Relaxed structures from a DFT study of Cu on Rh's site at the 1/2⟨110⟩ edge dislocation in Rh (Fm-3m)

They can include metastable forms and reference structures, such as a clean host or a free molecule. Learned potentials proposed many of the starting structures, and made any amorphous part.

The defect in the dipole's cell (CuRh743), relaxed in PBEsol with the first 502 atoms held:
744
Lattice="41.6992 0 0 0.0692 26.1953 2.3156 0 0 9.2623" pbc="T T T"
Rh 36.153 1.019 0.745
Rh 14 1.176 0.719
Rh 38.925 1.153 0.724
Rh 0.006 1.285 0.7
Rh 11.214 1.309 0.691
Rh 2.791 1.379 0.671
Rh 5.601 1.407 0.656
Rh 8.422 1.389 0.664
Rh 22.491 7.32 0.716
Rh 25.157 7.276 0.715
Rh 27.825 7.275 0.715
Rh 30.493 7.317 0.715
Rh 19.832 7.403 0.717
Rh 33.156 7.396 0.716
Rh 17.188 7.516 0.725
Rh 35.806 7.503 0.72
Rh 38.43 7.634 0.739
Rh 30.628 0.792 0.788
Rh 33.389 0.894 0.767
Rh 14.578 7.658 0.751
Rh 12.017 7.824 0.811
Rh 41.007 7.792 0.788
Rh 1.848 7.905 0.868
Rh 4.384 7.889 0.949
Rh 9.481 7.899 0.9
Rh 6.939 7.875 0.963
Rh 7.033 3.547 1.344
Rh 12.718 3.399 1.441
Rh 1.308 3.503 1.411
Rh 9.903 3.521 1.391
Rh 4.162 3.551 1.354
Rh 23.738 2.932 1.529
Rh 26.478 2.904 1.532
Rh 29.216 2.93 1.529
Rh 20.998 3.008 1.517
Rh 31.953 3.004 1.519
Rh 18.252 3.119 1.499
Rh 34.696 3.109 1.502
Rh 37.447 3.234 1.481
Rh 15.493 3.253 1.474
Rh 40.213 3.371 1.452
Rh 29.138 9.481 1.477
Rh 31.776 9.541 1.483
Rh 34.407 9.638 1.492
Rh 15.987 9.783 1.515
Rh 37.022 9.764 1.509
Rh 13.395 9.936 1.548
Rh 39.62 9.91 1.537
Rh 34.248 16.243 1.51
Rh 36.844 16.389 1.54
Rh 0.509 10.043 1.577
Rh 3.093 10.103 1.615
Rh 5.663 10.103 1.632
Rh 8.229 10.099 1.623
Rh 10.809 10.058 1.59
Rh 39.457 16.518 1.558
Rh 0.388 16.619 1.567
Rh 10.941 16.633 1.568
Rh 3.026 16.684 1.574
Rh 5.665 16.708 1.577
Rh 8.304 16.691 1.575
Rh 5.607 5.671 1.94
Rh 2.731 5.662 2.002
Rh 8.459 5.662 1.965
Rh 11.401 5.601 2.108
Rh 16.992 5.339 2.244
Rh 35.967 5.327 2.25
Rh 14.24 5.472 2.208
Rh 38.702 5.452 2.223
Rh 41.498 5.583 2.156
Rh 7.062 25.436 2.25
Rh 22.426 5.138 2.272
Rh 25.132 5.09 2.277
Rh 27.836 5.09 2.277
Rh 30.541 5.136 2.273
Rh 19.714 5.225 2.262
Rh 33.25 5.219 2.264
Rh 33.052 11.78 2.257
Rh 35.662 11.901 2.276
Rh 38.263 12.043 2.299
Rh 12.157 12.201 2.336
Rh 40.862 12.181 2.328
Rh 35.438 18.519 2.309
Rh 38.056 18.652 2.33
Rh 1.667 18.846 2.336
Rh 40.704 18.763 2.335
Rh 4.334 18.893 2.336
Rh 7.002 18.897 2.336
Rh 9.669 18.858 2.336
Rh 34.92 25 2.33
Rh 37.693 25.135 2.309
Rh 12.598 25.284 2.283
Rh 40.458 25.262 2.287
Rh 1.52 25.368 2.266
Rh 4.286 25.429 2.251
Rh 9.834 25.385 2.261
Rh 1.765 12.274 2.36
Rh 4.365 12.309 2.383
Rh 6.959 12.308 2.386
Rh 9.555 12.281 2.368
Rh 32.139 24.871 2.355
Rh 15.391 1.105 3.046
Rh 37.538 1.086 3.05
Rh 12.607 1.247 3.021
Rh 40.314 1.221 3.028
Rh 1.398 1.339 3
Rh 4.191 1.401 2.976
Rh 7.014 1.404 2.972
Rh 9.82 1.358 2.991
Rh 23.824 7.293 3.031
Rh 26.491 7.27 3.03
Rh 29.16 7.291 3.031
Rh 21.16 7.357 3.032
Rh 31.826 7.352 3.031
Rh 34.484 7.447 3.033
Rh 18.507 7.456 3.035
Rh 15.878 7.583 3.05
Rh 37.122 7.566 3.042
Rh 34.305 14.039 3.05
Rh 29.246 0.758 3.112
Rh 32.009 0.839 3.093
Rh 34.77 0.955 3.071
Rh 13.291 7.742 3.093
Rh 39.725 7.71 3.074
Rh 0.58 7.864 3.14
Rh 36.904 14.182 3.078
Rh 39.507 14.319 3.099
Rh 0.423 14.427 3.116
Rh 10.9 14.44 3.12
Rh 3.044 14.491 3.131
Rh 5.663 14.512 3.139
Rh 8.281 14.496 3.134
Rh 36.52 20.767 3.131
Rh 39.245 20.887 3.111
Rh 0.26 20.987 3.099
Rh 11.084 21.003 3.098
Rh 2.967 21.057 3.092
Rh 5.671 21.086 3.089
Rh 8.376 21.067 3.091
Rh 3.115 7.908 3.229
Rh 10.748 7.88 3.169
Rh 33.753 20.635 3.176
Rh 5.66 7.875 3.282
Rh 8.213 7.888 3.255
Rh 2.727 3.541 3.696
Rh 5.598 3.55 3.658
Rh 8.47 3.543 3.677
Rh 11.318 3.47 3.736
Rh 25.108 2.911 3.847
Rh 27.847 2.91 3.847
Rh 22.369 2.965 3.84
Rh 30.584 2.962 3.841
Rh 19.627 3.06 3.824
Rh 33.324 3.054 3.827
Rh 16.875 3.184 3.803
Rh 36.07 3.17 3.808
Rh 14.108 3.325 3.774
Rh 38.828 3.302 3.783
Rh 41.604 3.441 3.75
Rh 30.457 9.506 3.795
Rh 33.093 9.586 3.803
Rh 35.717 9.698 3.815
Rh 38.323 9.835 3.837
Rh 14.689 9.859 3.846
Rh 35.545 16.317 3.842
Rh 1.567 23.199 3.843
Rh 9.782 23.215 3.841
Rh 4.304 23.256 3.836
Rh 7.043 23.263 3.835
Rh 12.102 10.006 3.884
Rh 40.914 9.983 3.872
Rh 1.802 10.084 3.913
Rh 4.38 10.106 3.942
Rh 6.945 10.101 3.946
Rh 9.517 10.087 3.924
Rh 38.149 16.457 3.866
Rh 40.77 16.573 3.879
Rh 1.706 16.656 3.886
Rh 4.346 16.701 3.892
Rh 6.985 16.704 3.892
Rh 9.623 16.667 3.887
Rh 35.018 22.852 3.903
Rh 37.778 22.985 3.877
Rh 12.524 23.124 3.856
Rh 40.526 23.104 3.858
Rh 9.921 5.642 4.338
Rh 4.181 5.672 4.271
Rh 7.027 5.668 4.258
Rh 1.252 5.631 4.398
Rh 15.623 5.404 4.545
Rh 12.839 5.542 4.488
Rh 40.089 5.519 4.515
Rh 23.779 5.109 4.591
Rh 26.484 5.084 4.593
Rh 29.188 5.107 4.591
Rh 21.071 5.178 4.583
Rh 31.895 5.173 4.585
Rh 18.355 5.279 4.57
Rh 34.607 5.27 4.573
Rh 37.33 5.388 4.554
Rh 31.743 11.733 4.564
Rh 34.359 11.836 4.581
Rh 36.964 11.971 4.602
Rh 13.456 12.138 4.636
Rh 39.562 12.115 4.629
Rh 34.145 18.441 4.602
Rh 36.742 18.589 4.638
Rh 39.378 18.711 4.65
Rh 36.308 25.068 4.635
Rh 13.981 25.221 4.61
Rh 39.076 25.2 4.614
Rh 0.14 25.319 4.592
Rh 11.216 25.34 4.587
Rh 2.901 25.405 4.573
Rh 5.673 25.44 4.565
Rh 8.449 25.417 4.569
Rh 0.464 12.235 4.659
Rh 10.856 12.248 4.668
Rh 3.066 12.298 4.689
Rh 5.662 12.311 4.703
Rh 8.256 12.3 4.695
Rh 0.334 18.808 4.651
Rh 11.001 18.823 4.651
Rh 3 18.874 4.652
Rh 5.669 18.9 4.652
Rh 8.336 18.883 4.652
Rh 33.53 24.933 4.658
Rh 0.006 1.285 5.331
Rh 11.214 1.309 5.322
Rh 2.791 1.379 5.302
Rh 5.601 1.407 5.287
Rh 8.422 1.389 5.295
Rh 22.491 7.32 5.347
Rh 25.157 7.276 5.346
Rh 27.825 7.275 5.346
Rh 30.493 7.317 5.347
Rh 19.832 7.403 5.348
Rh 33.156 7.396 5.347
Rh 30.628 0.792 5.419
Rh 33.389 0.894 5.398
Rh 36.153 1.019 5.376
Rh 14 1.176 5.35
Rh 38.925 1.153 5.355
Rh 17.188 7.516 5.356
Rh 35.806 7.503 5.351
Rh 38.43 7.634 5.37
Rh 14.578 7.658 5.382
Rh 12.017 7.824 5.443
Rh 41.007 7.792 5.419
Rh 33.005 13.975 5.351
Rh 35.604 14.11 5.38
Rh 38.204 14.253 5.405
Rh 12.208 14.394 5.427
Rh 40.813 14.378 5.423
Rh 1.733 14.465 5.44
Rh 9.59 14.474 5.443
Rh 37.885 20.829 5.435
Rh 40.603 20.94 5.42
Rh 1.614 21.026 5.41
Rh 9.729 21.04 5.409
Rh 4.32 21.077 5.406
Rh 7.023 21.083 5.405
Rh 1.848 7.905 5.5
Rh 9.481 7.899 5.531
Rh 4.354 14.506 5.452
Rh 6.972 14.509 5.454
Rh 35.145 20.702 5.464
Rh 4.384 7.889 5.58
Rh 6.939 7.875 5.594
Rh 1.308 3.503 6.042
Rh 7.033 3.547 5.975
Rh 9.903 3.521 6.022
Rh 4.162 3.551 5.985
Rh 20.998 3.008 6.148
Rh 18.252 3.119 6.13
Rh 34.696 3.109 6.133
Rh 37.447 3.234 6.112
Rh 15.493 3.252 6.105
Rh 12.718 3.399 6.072
Rh 40.213 3.371 6.083
Rh 29.138 9.481 6.108
Rh 31.776 9.541 6.114
Rh 34.407 9.638 6.123
Rh 15.987 9.783 6.147
Rh 37.022 9.764 6.14
Rh 34.248 16.243 6.141
Rh 5.673 23.266 6.15
Rh 23.738 2.932 6.16
Rh 26.478 2.904 6.163
Rh 29.216 2.93 6.161
Rh 31.953 3.004 6.15
Rh 13.395 9.936 6.179
Rh 39.62 9.91 6.169
Rh 0.509 10.043 6.208
Rh 3.093 10.103 6.246
Rh 10.809 10.058 6.221
Rh 36.844 16.389 6.171
Rh 39.457 16.518 6.189
Rh 0.388 16.619 6.198
Rh 10.941 16.633 6.199
Rh 3.026 16.684 6.205
Rh 5.665 16.708 6.208
Rh 8.304 16.691 6.206
Rh 33.633 22.782 6.235
Rh 36.4 22.92 6.205
Rh 39.153 23.047 6.183
Rh 0.198 23.155 6.166
Rh 2.935 23.233 6.154
Rh 8.413 23.245 6.153
Rh 11.152 23.174 6.163
Rh 5.663 10.103 6.263
Rh 8.229 10.099 6.254
Rh 2.731 5.662 6.633
Rh 5.607 5.671 6.571
Rh 8.459 5.662 6.597
Rh 11.401 5.601 6.739
Rh 14.24 5.472 6.839
Rh 41.498 5.583 6.787
Rh 22.426 5.138 6.903
Rh 25.132 5.09 6.908
Rh 27.836 5.09 6.908
Rh 30.541 5.136 6.904
Rh 19.714 5.225 6.893
Rh 33.25 5.219 6.895
Rh 16.992 5.339 6.875
Rh 35.967 5.327 6.881
Rh 38.702 5.452 6.854
Rh 33.052 11.78 6.888
Rh 35.662 11.901 6.907
Rh 38.263 12.043 6.93
Rh 35.438 18.519 6.94
Rh 37.693 25.135 6.94
Rh 12.598 25.284 6.914
Rh 40.458 25.262 6.919
Rh 1.52 25.368 6.897
Rh 4.286 25.429 6.883
Rh 7.062 25.436 6.881
Rh 9.834 25.385 6.892
Rh 12.157 12.201 6.967
Rh 40.862 12.181 6.959
Rh 1.765 12.274 6.991
Rh 4.365 12.309 7.014
Rh 6.959 12.308 7.017
Rh 9.555 12.281 6.999
Rh 38.056 18.652 6.961
Rh 1.667 18.846 6.967
Rh 40.704 18.763 6.967
Rh 4.334 18.893 6.967
Rh 7.002 18.897 6.967
Rh 9.669 18.858 6.967
Rh 32.139 24.871 6.986
Rh 34.92 25 6.961
Rh 1.398 1.339 7.631
Rh 4.191 1.401 7.607
Rh 7.014 1.404 7.603
Rh 9.82 1.358 7.622
Rh 29.246 0.758 7.742
Rh 32.009 0.839 7.724
Rh 34.77 0.955 7.702
Rh 15.391 1.105 7.677
Rh 37.538 1.086 7.681
Rh 12.607 1.247 7.652
Rh 40.314 1.221 7.659
Rh 23.824 7.293 7.662
Rh 26.491 7.27 7.661
Rh 29.16 7.291 7.662
Rh 21.16 7.357 7.663
Rh 31.826 7.352 7.662
Rh 34.484 7.447 7.663
Rh 18.507 7.456 7.666
Rh 15.878 7.583 7.681
Rh 37.122 7.566 7.673
Rh 13.291 7.742 7.723
Rh 39.725 7.71 7.705
Rh 34.305 14.039 7.682
Rh 36.904 14.182 7.709
Rh 39.507 14.319 7.73
Rh 0.423 14.427 7.747
Rh 39.245 20.887 7.742
Rh 0.26 20.987 7.73
Rh 11.084 21.003 7.729
Rh 2.967 21.057 7.723
Rh 5.671 21.086 7.721
Rh 8.376 21.067 7.722
Rh 0.58 7.864 7.771
Rh 10.748 7.88 7.8
Rh 10.9 14.44 7.751
Rh 3.044 14.491 7.762
Rh 5.663 14.512 7.77
Rh 8.281 14.496 7.765
Rh 33.753 20.635 7.808
Rh 36.52 20.767 7.763
Rh 3.115 7.909 7.86
Rh 5.66 7.875 7.913
Rh 8.213 7.888 7.885
Rh 2.727 3.541 8.327
Rh 5.598 3.55 8.288
Rh 8.47 3.543 8.308
Rh 16.874 3.183 8.434
Rh 36.07 3.17 8.439
Rh 14.108 3.325 8.405
Rh 38.828 3.302 8.414
Rh 41.604 3.441 8.381
Rh 11.318 3.469 8.366
Rh 30.457 9.506 8.426
Rh 33.093 9.586 8.434
Rh 35.717 9.698 8.446
Rh 25.108 2.911 8.478
Rh 27.847 2.91 8.478
Rh 22.369 2.965 8.471
Rh 30.584 2.962 8.472
Rh 19.627 3.06 8.455
Rh 33.324 3.054 8.457
Rh 38.323 9.835 8.468
Rh 14.689 9.859 8.477
Rh 12.102 10.006 8.515
Rh 40.914 9.983 8.503
Rh 1.802 10.084 8.544
Rh 35.545 16.317 8.473
Rh 38.149 16.457 8.497
Rh 40.77 16.573 8.51
Rh 1.706 16.656 8.517
Rh 4.346 16.701 8.523
Rh 6.985 16.704 8.523
Rh 9.623 16.667 8.518
Rh 35.018 22.852 8.534
Rh 37.778 22.985 8.508
Rh 12.524 23.124 8.487
Rh 40.526 23.104 8.489
Rh 1.567 23.199 8.474
Rh 9.782 23.215 8.472
Rh 4.304 23.256 8.467
Rh 7.043 23.263 8.466
Rh 4.38 10.106 8.573
Rh 6.945 10.101 8.577
Rh 9.517 10.087 8.555
Rh 4.181 5.672 8.902
Rh 7.027 5.668 8.889
Rh 1.251 5.631 9.029
Rh 9.921 5.642 8.969
Rh 12.839 5.542 9.119
Rh 40.089 5.519 9.145
Rh 23.779 5.109 9.221
Rh 26.484 5.084 9.224
Rh 29.188 5.107 9.222
Rh 21.071 5.178 9.214
Rh 31.895 5.173 9.216
Rh 18.355 5.279 9.201
Rh 34.607 5.27 9.204
Rh 15.623 5.404 9.176
Rh 37.33 5.388 9.185
Rh 31.743 11.733 9.195
Rh 34.359 11.836 9.212
Rh 36.964 11.971 9.233
Rh 34.145 18.441 9.233
Rh 13.981 25.221 9.241
Rh 39.076 25.2 9.245
Rh 0.14 25.319 9.223
Rh 11.216 25.34 9.218
Rh 2.901 25.405 9.204
Rh 5.673 25.44 9.196
Rh 8.449 25.417 9.2
Rh 13.456 12.138 9.266
Rh 39.562 12.115 9.259
Rh 0.464 12.235 9.29
Rh 10.856 12.248 9.299
Rh 3.066 12.298 9.32
Rh 5.662 12.311 9.334
Rh 8.256 12.3 9.326
Rh 36.742 18.589 9.269
Rh 39.378 18.711 9.28
Rh 0.334 18.808 9.282
Rh 11.001 18.823 9.282
Rh 3 18.874 9.282
Rh 5.669 18.9 9.283
Rh 8.336 18.883 9.282
Rh 33.53 24.933 9.288
Rh 36.308 25.068 9.266
Rh 33.005 13.975 9.982
Rh 35.604 14.11 10.011
Rh 38.204 14.253 10.035
Rh 1.614 21.026 10.041
Rh 9.729 21.04 10.04
Rh 4.32 21.078 10.036
Rh 7.023 21.083 10.036
Rh 12.208 14.394 10.057
Rh 40.813 14.378 10.054
Rh 1.733 14.465 10.071
Rh 4.354 14.506 10.083
Rh 6.972 14.509 10.085
Rh 9.59 14.474 10.074
Rh 35.145 20.702 10.095
Rh 37.885 20.829 10.066
Rh 40.603 20.94 10.051
Rh 36.4 22.92 10.836
Rh 39.153 23.047 10.813
Rh 0.198 23.155 10.796
Rh 2.935 23.233 10.785
Rh 8.413 23.245 10.784
Rh 11.152 23.174 10.794
Rh 5.673 23.266 10.781
Rh 33.633 22.782 10.866
Rh 16.781 1.033 0.742
Rh 25.083 0.736 0.799
Rh 27.86 0.736 0.799
Rh 22.315 0.794 0.787
Rh 19.551 0.899 0.765
Rh 23.932 16.077 1.429
Rh 29.074 16.066 1.429
Rh 21.223 9.545 1.485
Rh 23.859 9.483 1.477
Rh 26.499 9.463 1.473
Rh 18.596 9.649 1.496
Rh 21.367 16.105 1.476
Rh 31.658 16.117 1.468
Rh 18.787 16.261 1.515
Rh 16.188 16.407 1.544
Rh 13.573 16.537 1.56
Rh 25.205 18.298 2.081
Rh 27.774 18.287 2.086
Rh 22.575 11.703 2.241
Rh 25.194 11.662 2.228
Rh 27.812 11.663 2.229
Rh 30.432 11.699 2.241
Cu 22.705 18.27 2.156
Rh 30.316 18.262 2.166
Rh 19.958 11.784 2.26
Rh 17.351 11.915 2.28
Rh 14.754 12.065 2.306
Rh 20.209 18.369 2.271
Rh 32.863 18.361 2.254
Rh 17.618 18.534 2.313
Rh 14.994 18.67 2.333
Rh 12.335 18.78 2.335
Rh 18.148 25.011 2.328
Rh 15.368 25.153 2.306
Rh 23.719 24.784 2.381
Rh 26.537 24.761 2.392
Rh 29.352 24.783 2.38
Rh 20.934 24.873 2.354
Rh 21.312 13.927 3.021
Rh 23.911 13.872 2.989
Rh 26.504 13.861 2.977
Rh 29.1 13.871 2.989
Rh 31.704 13.925 3.018
Rh 26.471 0.727 3.115
Rh 20.933 0.842 3.092
Rh 23.698 0.758 3.11
Rh 18.167 0.964 3.068
Rh 18.714 14.05 3.053
Rh 16.119 14.201 3.082
Rh 13.515 14.339 3.103
Rh 16.531 20.783 3.134
Rh 13.801 20.904 3.111
Rh 19.304 20.642 3.181
Rh 22.177 20.499 3.295
Rh 30.874 20.529 3.299
Rh 25.105 20.5 3.411
Rh 27.955 20.497 3.408
Rh 25.215 16.074 3.731
Rh 27.785 16.067 3.733
Rh 22.541 9.509 3.795
Rh 25.179 9.467 3.79
Rh 27.818 9.467 3.79
Rh 19.908 9.592 3.805
Rh 17.289 9.712 3.82
Rh 22.648 16.083 3.765
Rh 30.364 16.08 3.762
Rh 20.073 16.178 3.806
Rh 32.952 16.173 3.804
Rh 17.485 16.333 3.845
Rh 14.881 16.475 3.869
Rh 12.259 16.589 3.879
Rh 20.836 22.706 3.94
Rh 32.239 22.714 3.936
Rh 18.041 22.862 3.903
Rh 15.276 23.003 3.876
Rh 23.654 22.621 3.988
Rh 26.537 22.618 4.02
Rh 29.409 22.624 3.988
Rh 23.94 18.286 4.404
Rh 26.498 18.299 4.388
Rh 29.054 18.263 4.439
Rh 23.886 11.675 4.548
Rh 26.503 11.658 4.542
Rh 29.122 11.675 4.549
Rh 31.591 18.294 4.529
Rh 21.266 11.736 4.566
Rh 18.653 11.846 4.585
Rh 16.052 11.99 4.608
Rh 21.421 18.274 4.557
Rh 18.891 18.451 4.612
Rh 16.296 18.605 4.644
Rh 13.66 18.728 4.65
Rh 16.757 25.083 4.632
Rh 22.326 24.819 4.685
Rh 25.124 24.763 4.704
Rh 27.951 24.766 4.704
Rh 30.747 24.82 4.684
Rh 19.544 24.934 4.653
Rh 22.613 13.891 5.32
Rh 25.209 13.863 5.295
Rh 27.802 13.861 5.295
Rh 30.402 13.89 5.318
Rh 25.084 0.737 5.43
Rh 27.86 0.736 5.43
Rh 22.315 0.793 5.418
Rh 19.551 0.9 5.396
Rh 16.781 1.033 5.373
Rh 20.012 13.98 5.353
Rh 17.416 14.125 5.385
Rh 14.818 14.273 5.409
Rh 15.161 20.847 5.436
Rh 12.441 20.958 5.419
Rh 20.731 20.575 5.549
Rh 32.338 20.574 5.537
Rh 17.906 20.715 5.467
Rh 23.657 20.504 5.692
Rh 26.535 20.502 5.731
Rh 29.4 20.504 5.688
Rh 26.507 16.067 6.045
Rh 21.224 9.546 6.116
Rh 23.859 9.483 6.108
Rh 26.499 9.463 6.105
Rh 18.596 9.649 6.128
Rh 21.362 16.112 6.108
Rh 23.942 16.072 6.06
Rh 29.076 16.065 6.06
Rh 31.66 16.115 6.098
Rh 18.778 16.252 6.145
Rh 16.185 16.406 6.175
Rh 13.571 16.536 6.191
Rh 19.428 22.788 6.235
Rh 16.656 22.935 6.204
Rh 13.898 23.067 6.181
Rh 25.095 22.617 6.325
Rh 27.974 22.618 6.326
Rh 22.235 22.655 6.28
Rh 30.833 22.655 6.275
Rh 25.229 18.296 6.703
Rh 27.788 18.286 6.715
Rh 22.697 18.261 6.795
Rh 30.325 18.261 6.798
Rh 22.576 11.706 6.87
Rh 25.195 11.662 6.859
Rh 27.812 11.662 6.86
Rh 30.432 11.699 6.872
Rh 19.958 11.786 6.891
Rh 17.352 11.916 6.912
Rh 14.755 12.066 6.937
Rh 20.169 18.364 6.898
Rh 32.864 18.36 6.885
Rh 17.598 18.532 6.946
Rh 15.368 25.154 6.937
Rh 14.981 18.67 6.963
Rh 12.333 18.78 6.967
Rh 23.722 24.782 7.015
Rh 26.537 24.76 7.022
Rh 29.353 24.784 7.012
Rh 20.933 24.874 6.985
Rh 18.149 25.01 6.959
Rh 23.913 13.871 7.621
Rh 26.507 13.861 7.608
Rh 29.101 13.869 7.62
Rh 31.704 13.925 7.649
Rh 26.473 0.73 7.747
Rh 20.933 0.842 7.723
Rh 23.698 0.759 7.741
Rh 18.167 0.964 7.7
Rh 21.312 13.928 7.654
Rh 18.714 14.052 7.685
Rh 16.119 14.203 7.714
Rh 13.515 14.339 7.734
Rh 13.8 20.906 7.743
Rh 19.3 20.645 7.813
Rh 16.528 20.784 7.765
Rh 22.203 20.53 7.945
Rh 30.875 20.53 7.93
Rh 25.11 20.502 8.039
Rh 27.953 20.497 8.04
Rh 22.541 9.51 8.427
Rh 25.18 9.469 8.421
Rh 27.818 9.468 8.422
Rh 19.908 9.593 8.437
Rh 22.655 16.085 8.399
Rh 25.227 16.067 8.368
Rh 27.79 16.066 8.366
Rh 30.367 16.08 8.393
Rh 20.075 16.181 8.446
Rh 32.953 16.173 8.436
Rh 17.29 9.714 8.451
Rh 17.488 16.334 8.481
Rh 14.882 16.475 8.5
Rh 12.259 16.59 8.511
Rh 18.041 22.863 8.535
Rh 15.275 23.003 8.508
Rh 23.667 22.624 8.628
Rh 26.537 22.62 8.649
Rh 29.409 22.624 8.62
Rh 20.828 22.713 8.57
Rh 32.239 22.714 8.567
Rh 23.97 18.273 9.043
Rh 26.508 18.3 9.014
Rh 29.058 18.266 9.068
Rh 21.267 11.734 9.196
Rh 23.885 11.675 9.179
Rh 26.5 11.665 9.175
Rh 29.121 11.676 9.181
Rh 18.655 11.854 9.218
Rh 16.053 11.991 9.239
Rh 21.458 18.294 9.178
Rh 31.593 18.294 9.161
Rh 18.907 18.455 9.242
Rh 16.3 18.605 9.271
Rh 13.662 18.728 9.282
Rh 22.324 24.82 9.316
Rh 25.126 24.767 9.336
Rh 27.95 24.766 9.335
Rh 30.747 24.82 9.315
Rh 19.541 24.938 9.287
Rh 16.756 25.083 9.264
Rh 25.209 13.866 9.929
Rh 27.802 13.863 9.928
Rh 30.402 13.89 9.949
Rh 22.613 13.893 9.951
Rh 20.013 13.98 9.984
Rh 17.417 14.128 10.017
Rh 14.819 14.274 10.04
Rh 17.908 20.715 10.099
Rh 15.163 20.847 10.068
Rh 12.441 20.958 10.051
Rh 20.732 20.571 10.18
Rh 32.337 20.574 10.169
Rh 23.669 20.5 10.331
Rh 29.398 20.505 10.319
Rh 26.52 20.498 10.365
Rh 26.502 16.075 10.677
Rh 16.657 22.935 10.836
Rh 13.898 23.066 10.812
Rh 22.237 22.646 10.911
Rh 30.833 22.655 10.906
Rh 19.432 22.787 10.867
Rh 25.102 22.624 10.961
Rh 27.97 22.616 10.957
